Relaxed crystal structures

FeCo3Ga2 (P4/mmm), relaxed in r2SCAN:
{"group": "P4/mmm", "cell": {"a": 2.869, "c": 8.472}, "sites": [["Fe", "1a", 0, 0, 0], ["Co", "1d", 0.5, 0.5, 0.5], ["Co", "2h", 0.5, 0.5, 0.161], ["Ga", "2g", 0, 0, 0.3317]]}

BaFe3Ga3 (P21/m), relaxed in PBEsol:
{"group": "P2_1/m", "cell": {"a": 7.404, "b": 4.061, "c": 8.296, "beta": 102.36}, "sites": [["Ba", "2e", 0.0949, 0.25, 0.3513], ["Fe", "2e", 0.3381, 0.25, 0.8286], ["Fe", "2e", 0.4524, 0.25, 0.1101], ["Fe", "2e", 0.7198, 0.25, 0.9899], ["Ga", "2e", 0.0794, 0.25, 0.9562], ["Ga", "2e", 0.5868, 0.25, 0.6862], ["Ga", "2e", 0.6573, 0.25, 0.3795]]}

Fe2GaSb (P-6m2), relaxed in r2SCAN:
{"group": "P-6m2", "cell": {"a": 3.933, "c": 5.162}, "sites": [["Fe", "2g", 0, 0, 0.2424], ["Ga", "1c", "1/3", "2/3", 0], ["Sb", "1f", "2/3", "1/3", 0.5]]}

Fe4GaSb (P3m1), relaxed in r2SCAN:
{"group": "P3m1", "cell": {"a": 4.222, "c": 5.273}, "sites": [["Fe", "1a", 0, 0, 0], ["Fe", "1a", 0, 0, 0.4686], ["Fe", "1b", "1/3", "2/3", 0.6474], ["Fe", "1c", "2/3", "1/3", 0.2702], ["Ga", "1b", "1/3", "2/3", 0.1792], ["Sb", "1c", "2/3", "1/3", 0.7702]]}

Fe2GaTe (P63/mmc), relaxed in PBEsol:
{"group": "P6_3/mmc", "cell": {"a": 12.05, "c": 4.147}, "sites": [["Fe", "6h", 0.2687, 0.5374, 0.25], ["Fe", "6h", 0.5915, 0.183, 0.25], ["Ga", "6h", 0.4696, 0.9392, 0.25], ["Te", "6h", 0.8063, 0.6126, 0.25]]}
